Crystal record: Lu2Ni2Te (P-6m2)

Lu2Ni2Te was modelled from Y2Ni2Te (P-6m2; itself a constructed crystal) by replacing Y by Lu.

PBEsol: plane-wave DFT (VASP), gave the structure
HSE06: hybrid DFT (our DFT code), at the PBEsol geometry
PET-OMat-S: machine-learned potential, relaxed for itself
r2SCAN: meta-GGA DFT (our DFT code), relaxed for itself

Computing times, on virtual CPUs of a shared AMD EPYC server
Method | k-points | One run
PBEsol (VASP) | 12×12×5 | not given
r2SCAN (our DFT code) | 12×12×5 | 60 s on 1 CPU
HSE12s (our DFT code) | 7×7×3 | 1.7 min on 2 CPUs
HSE06 (our DFT code) | 10×10×4 | 3.3 min on 6 CPUs
PET-OMat-S | n/a | under 1 s on 1 CPU
PBEsol+DMFT (w2dynamics) | 14×14×8 | not given
One run is the wall time to compute the 5-atom cell from scratch, at fixed geometry with those k-points, plus any analysis of its bands, orbitals and charges, which differs between methods. DMFT's k-points and times are for primitive cells, which can have fewer atoms, and one run covers its bands and all the iterations of its loop.

The properties listed below are for a state with no moment on Ni. HSE06 tends to make a metal's bands too wide and its moments too large, so a GGA is often nearer to measurement. The density of states is a broadened average over interpolated bands, and can be 20% or more from the value at the Fermi level itself.

{"space_group": "P-6m2 (No. 187)", "abc_angstrom": [3.956, 3.956, 7.561], "angles": [90, 90, 120], "sites": [["Ni", "1a", 0, 0, 0], ["Ni", "1c", 0.3333, 0.6667, 0], ["Lu", "2i", 0.6667, 0.3333, 0.2255], ["Te", "1b", 0, 0, 0.5]]}

At 0 K, PBEsol in our DFT code finds no imaginary vibration at the zone centre.

Property | PBEsol | HSE06 | PET-OMat-S | r2SCAN
Formation energy (eV/atom) | −0.742 | n/a | −0.800 | −0.812
Volume per atom (Å³) | 20.50 | n/a | 21.22 | 21.03
Bulk modulus (GPa) | n/a | n/a | 85 | 88
Density of states at E_F (states/eV per atom) | 1.12 | 0.71 | n/a | 1.00
Shear modulus (GPa) | n/a | n/a | 29 | 31
Debye temperature from elasticity (K) | n/a | n/a | 212 | 220
Highest phonon at Γ (cm⁻¹) | n/a | n/a | 265 | 250

It has no band gap in PBEsol, and the states at the Fermi level are mainly Ni d and Lu d. It has none in HSE06 either. Dynamical mean-field theory (PBEsol+DMFT in w2dynamics; U = 8.5 eV and J = 0.93 eV on Ni d; a static U of 2 eV on Te p; no 4f states) describes the paramagnet at 600 K. Such results depend on U and J, and some true Mott insulators stay metals. The paramagnet is a Fermi liquid. It has a mass enhancement of 1.2 and no large unscreened d moment.